Relaxed structures from a DFT study of the aqueous equilibrium [Bi(H2O)8]³⁺ + C4H4O6²⁻ ⇌ [Bi(C4H4O6)(H2O)5]⁺ + 3 H2O; ligand, in any protonation state: L-tartrate

They can include metastable forms and fragments. Learned potentials proposed many of the starting structures.

A dissolved species (1 Bi, 4 C, 12 H and 10 O atoms, charge +1, singlet), relaxed in B3LYP-D4 in a continuum of water:
27
pbc="F F F"
Bi 1.532 0.065 0.66
O -0.55 0.524 1.49
C -1.638 0.861 0.887
O -2.708 1.062 1.469
C -1.593 1.042 -0.636
O -2.908 1.191 -1.147
C -0.893 -0.117 -1.401
O 0.475 -0.17 -1.21
C -1.597 -1.463 -1.155
O -1.019 -2.493 -0.843
O -2.907 -1.471 -1.347
H -0.995 1.948 -0.839
H -1.093 0.098 -2.47
O 1.143 -2.31 0.735
O 3.329 -0.646 -1.014
O 1.519 -0.679 3.269
O 1.584 2.516 0.019
H -3.479 1.4 -0.381
H -3.232 -0.542 -1.478
H 0.364 -2.484 0.141
H 0.891 -2.611 1.625
H 4.089 -0.04 -1.031
H 2.974 -0.639 -1.919
H 0.723 -0.304 3.682
H 2.26 -0.283 3.756
H 2.485 2.882 0.016
H 1.244 2.662 -0.88

A dissolved species (1 Bi, 4 C, 10 H and 9 O atoms, charge +1, singlet), relaxed in B3LYP-D4 in a continuum of water:
24
pbc="F F F"
Bi -1.82 -0.007 0.898
O 0.045 0.953 1.796
C 1.292 0.746 1.54
O 2.215 1.362 2.08
C 1.64 -0.346 0.52
O 3.02 -0.293 0.201
C 0.829 -0.274 -0.805
O -0.51 -0.613 -0.674
C 1.043 1.064 -1.533
O 0.139 1.761 -1.968
O 2.304 1.421 -1.717
H 1.385 -1.315 0.983
H 1.309 -1.022 -1.466
O -2.137 1.909 -0.545
O -1.072 -2.147 1.899
O -3.276 -1.281 -0.689
H 3.445 0.244 0.899
H 2.902 0.817 -1.203
H -2.14 2.76 -0.074
H -1.347 1.921 -1.149
H -1.803 -2.7 2.223
H -0.59 -2.697 1.257
H -4.071 -0.787 -0.955
H -2.803 -1.476 -1.517

A dissolved species (1 Bi, 4 C, 8 H and 8 O atoms, charge +1, singlet), relaxed in B3LYP-D4 in a continuum of water:
21
pbc="F F F"
Bi -0.385 -0.936 -1.745
O -1.463 -2.261 -0.17
C -1.434 -1.736 1.012
O -1.821 -2.296 2.039
C -0.817 -0.315 1.065
O -1.004 0.354 -0.149
C 0.709 -0.465 1.318
O 1.207 -1.185 0.194
C 1.353 0.91 1.415
O 1.124 1.482 2.583
O 1.995 1.422 0.515
H -1.273 0.243 1.895
H 0.895 -1.021 2.249
O -2.319 0.104 -2.754
O 1.071 1.013 -2.089
H -2.218 0.303 -3.702
H 1.777 0.852 -2.739
H -2.567 0.943 -2.325
H 1.521 1.186 -1.228
H 2.139 -0.973 0.006
H 1.511 2.379 2.608

A dissolved species (1 Bi, 4 C, 12 H and 10 O atoms, charge +1, singlet), relaxed in B3LYP-D4 in a continuum of water:
27
pbc="F F F"
Bi -0.784 -0.23 -1.212
O 0.948 1.333 -1.719
C 1.762 1.605 -0.762
O 2.504 2.592 -0.717
C 1.735 0.61 0.411
O 1.49 -0.668 -0.182
C 0.539 0.98 1.339
O -0.673 0.865 0.669
C 0.566 0.076 2.575
O -0.053 -0.972 2.668
O 1.357 0.54 3.531
H 2.688 0.622 0.954
H 0.707 2.015 1.686
O -3.253 -0.236 -0.53
O -1.884 1.887 -2.047
O -1.091 -2.156 0.385
O 0.681 -1.897 -2.78
H 1.537 -1.386 0.473
H 1.39 -0.086 4.281
H -3.391 -0.794 0.253
H -3.56 0.649 -0.27
H -2.525 1.743 -2.764
H -1.199 2.466 -2.423
H -0.515 -2.908 0.171
H -0.754 -1.796 1.243
H 1.517 -2.092 -2.326
H 0.258 -2.762 -2.907

A dissolved species (1 Bi, 4 C, 14 H and 11 O atoms, charge +1, singlet), relaxed in B3LYP-D4 in a continuum of water:
30
pbc="F F F"
Bi 0.322 -1.359 0.762
O 2.039 -0.061 -0.091
C 1.753 1.16 -0.378
O 2.546 1.956 -0.893
C 0.321 1.624 -0.029
O -0.426 0.663 0.649
C -0.403 2.077 -1.314
O -0.458 1.016 -2.262
C -1.82 2.517 -0.939
O -2.802 1.763 -1.417
O -2.046 3.483 -0.237
H 0.443 2.526 0.598
H 0.119 2.947 -1.736
O 0.038 -1.588 -1.697
O -1.024 -1.07 3.014
O -2.23 -1.713 0.219
O 2.349 -3.001 0.024
O 1.858 -0.908 2.73
H -0.304 1.356 -3.157
H -2.41 1.052 -1.968
H 0.884 -1.846 -2.098
H -0.134 -0.664 -2.011
H -1.583 -1.841 3.201
H -1.644 -0.326 2.934
H -2.636 -0.831 0.168
H -2.308 -2.072 -0.68
H 2.594 -3.607 0.741
H 3.147 -2.471 -0.136
H 2.493 -0.201 2.528
H 1.324 -0.579 3.473

A dissolved species (1 Bi, 4 C, 12 H and 10 O atoms, charge +1, singlet), relaxed in B3LYP-D4 in a continuum of water:
27
pbc="F F F"
Bi 0.878 0.658 -1.381
O 0.896 1.755 0.607
C 0.519 1.088 1.649
O 0.451 1.569 2.782
C 0.149 -0.393 1.412
O 0.348 -0.817 0.099
C -1.315 -0.619 1.841
O -2.198 0.206 1.087
C -1.676 -2.091 1.629
O -2.657 -2.324 0.768
O -1.104 -2.997 2.202
H 0.78 -0.976 2.108
H -1.413 -0.407 2.915
O 3.14 -0.209 -0.844
O 0.361 -1.506 -2.686
O -1.484 1.322 -1.27
O 2.579 2.745 -1.609
H -2.813 0.671 1.675
H -2.987 -1.462 0.433
H 3.788 -0.087 -1.559
H 3.129 -1.164 -0.658
H -0.179 -1.352 -3.479
H -0.16 -2.114 -2.135
H -1.842 0.925 -0.434
H -2.013 0.953 -1.997
H 2.499 3.296 -0.813
H 2.323 3.328 -2.341

A dissolved species (1 Bi, 4 C, 10 H and 9 O atoms, charge +1, singlet), relaxed in B3LYP-D4 in a continuum of water:
24
pbc="F F F"
Bi 1.477 -0.749 0.421
O 1.352 -0.952 -1.921
C 0.344 -0.328 -2.423
O 0.03 -0.335 -3.617
C -0.525 0.426 -1.386
O 0.237 0.85 -0.289
C -1.611 -0.569 -0.897
O -0.895 -1.647 -0.315
C -2.526 0.105 0.114
O -3.345 0.972 -0.455
O -2.506 -0.127 1.311
H -1.006 1.284 -1.876
H -2.222 -0.912 -1.748
O 3.48 0.371 -0.528
O -0.089 -0.915 2.443
O 2.183 1.118 1.888
H -1.439 -2.15 0.313
H -3.902 1.408 0.22
H 4.215 0.46 0.104
H 3.843 -0.109 -1.292
H -0.985 -0.648 2.134
H 0.142 -0.289 3.149
H 1.565 1.867 1.82
H 2.183 0.87 2.828

A dissolved species (1 Bi, 4 C, 14 H and 11 O atoms, charge +1, singlet), relaxed in B3LYP-D4 in a continuum of water:
30
pbc="F F F"
Bi -1.181 1.049 -0.343
O -0.131 -0.003 -2.108
C 0.57 -1.045 -1.827
O 1.212 -1.694 -2.661
C 0.578 -1.482 -0.344
O -0.287 -0.744 0.461
C 2.024 -1.432 0.197
O 2.586 -0.138 0.062
C 2.052 -1.84 1.663
O 1.575 -3.056 1.878
O 2.49 -1.11 2.532
H 0.281 -2.547 -0.354
H 2.627 -2.168 -0.362
O -3.047 0.368 1.366
O -2.95 -0.361 -1.471
O 1.085 2.072 -0.493
O -1.643 2.533 -2.588
O -0.529 1.742 2.13
H 3 0.099 0.913
H 1.622 -3.276 2.829
H -2.707 0.596 2.247
H -3.189 -0.592 1.391
H -3.83 0.051 -1.446
H -2.749 -0.484 -2.414
H 1.229 2.716 0.22
H 1.699 1.317 -0.3
H -1.348 3.45 -2.464
H -1.079 2.189 -3.3
H 0.193 1.153 2.408
H -0.153 2.636 2.18

A dissolved species with 12 outer waters (1 Bi, 4 C, 38 H and 23 O atoms, charge +1, singlet), relaxed in B3LYP-D4 in a continuum of water:
66
pbc="F F F"
Bi -1.146 0.709 -1.027
O 0.046 -0.36 -2.747
C 0.808 -1.34 -2.413
O 1.442 -2.034 -3.216
C 0.915 -1.633 -0.903
O 0.005 -0.905 -0.126
C 2.365 -1.357 -0.44
O 2.741 -0.063 -0.835
C 2.398 -1.545 1.075
O 2.214 -2.787 1.432
O 2.548 -0.618 1.869
H 0.727 -2.714 -0.784
H 3.025 -2.119 -0.889
O -2.991 -0.066 0.648
O -2.684 -0.965 -2.144
O 1.022 1.919 -1.322
O -1.845 2.126 -3.309
O -0.692 1.879 1.257
H 3.683 0.146 -0.602
H 2.089 -2.907 2.451
H -3.1 0.582 1.387
H -2.658 -0.917 1.034
H -3.629 -0.752 -1.931
H -2.569 -0.848 -3.119
H 1.179 2.609 -0.627
H 1.714 1.221 -1.156
H -2.462 2.857 -3.147
H -0.987 2.547 -3.578
H -0.335 1.267 1.952
H -0.003 2.576 1.162
O 0.659 3.047 -3.793
H 1.102 2.543 -4.493
H 0.948 2.627 -2.948
O 1.457 3.512 0.811
H 1.624 4.466 0.833
H 2.248 3.065 1.209
O -5.096 -0.419 -1.05
H -4.484 -0.226 -0.3
H -5.502 0.432 -1.274
O -1.913 -0.3 -4.708
H -2.079 0.633 -4.461
H -1.04 -0.455 -4.29
O 0.301 0.317 3.247
H 0.536 0.878 4.002
H 1.153 -0.013 2.892
O 3.5 1.977 1.744
H 3.1 1.076 1.771
H 3.806 2.151 2.647
O -3.123 1.962 2.492
H -3.74 2.651 2.205
H -2.254 2.205 2.097
O -0.781 -2.178 3.873
H -0.486 -1.248 3.748
H -1.163 -2.409 2.996
O -1.699 -2.37 1.279
H -0.972 -1.87 0.815
H -2.038 -2.965 0.573
O 5.192 0.759 -0.097
H 4.799 1.36 0.575
H 5.603 1.339 -0.756
O 1.701 -3.229 3.891
H 0.768 -2.877 3.955
H 2.217 -2.712 4.529
O -2.405 -3.556 -1.131
H -3.248 -4.009 -1.28
H -2.511 -2.673 -1.555

A dissolved species with 12 outer waters (1 Bi, 4 C, 40 H and 24 O atoms, charge +1, singlet), relaxed in B3LYP-D4 in a continuum of water:
69
pbc="F F F"
Bi -0.367 0.194 -0.645
O 0.807 -1.2 -2.177
C 1.485 -2.184 -1.704
O 2.197 -2.934 -2.385
C 1.377 -2.402 -0.18
O 0.39 -1.617 0.404
C 2.76 -2.142 0.477
O 3.288 -0.876 0.116
C 2.566 -2.203 1.985
O 2.341 -3.401 2.447
O 2.594 -1.176 2.662
H 1.156 -3.476 -0.038
H 3.457 -2.937 0.169
O -2.283 -0.086 1.094
O -2.064 -1.27 -1.625
O 1.925 1.179 -1.172
O -0.717 1.502 -2.895
O 0.782 1.079 1.718
H 3.374 -0.349 0.932
H 2.133 -3.417 3.452
H -2.355 0.714 1.671
H -2.038 -0.842 1.681
H -2.967 -0.914 -1.423
H -2.043 -1.424 -2.609
H 2.117 1.955 -0.595
H 2.511 0.463 -0.837
H -1.678 1.691 -2.926
H -0.494 0.931 -3.667
H 1.38 0.345 1.953
H 0.29 1.275 2.549
O -1.573 2.713 -0.113
H -1.851 2.711 0.827
H -0.953 3.475 -0.229
O -2.087 -1.773 -4.281
H -2.844 -1.338 -4.701
H -1.29 -1.276 -4.594
O 0.191 -0.382 -4.665
H 0.62 -0.769 -3.864
H 0.868 -0.342 -5.379
O -0.428 1.471 4.193
H 0.074 2.05 4.785
H -0.19 0.542 4.444
O 0.23 4.743 -0.423
H 0.459 4.861 -1.357
H 1.001 4.271 -0.026
O -4.348 -0.042 -0.781
H -4.123 0.795 -1.249
H -3.801 -0.015 0.034
O 2.091 -0.278 -6.67
H 2.384 0.626 -6.868
H 1.771 -0.62 -7.519
O -1.123 -2.141 2.451
H -0.484 -2.083 1.676
H -1.474 -3.044 2.455
O 1.754 -3.479 4.963
H 1.218 -4.259 5.175
H 1.143 -2.708 5.03
O -2.4 2.246 2.503
H -1.764 2.049 3.23
H -3.234 2.502 2.924
O 2.145 3.165 0.71
H 2.964 3.398 1.173
H 1.695 2.467 1.253
O 0.375 -1.123 4.482
H 1.202 -0.991 3.975
H -0.23 -1.531 3.81
O -3.315 2.184 -2.091
H -3.841 2.944 -2.38
H -2.758 2.506 -1.334
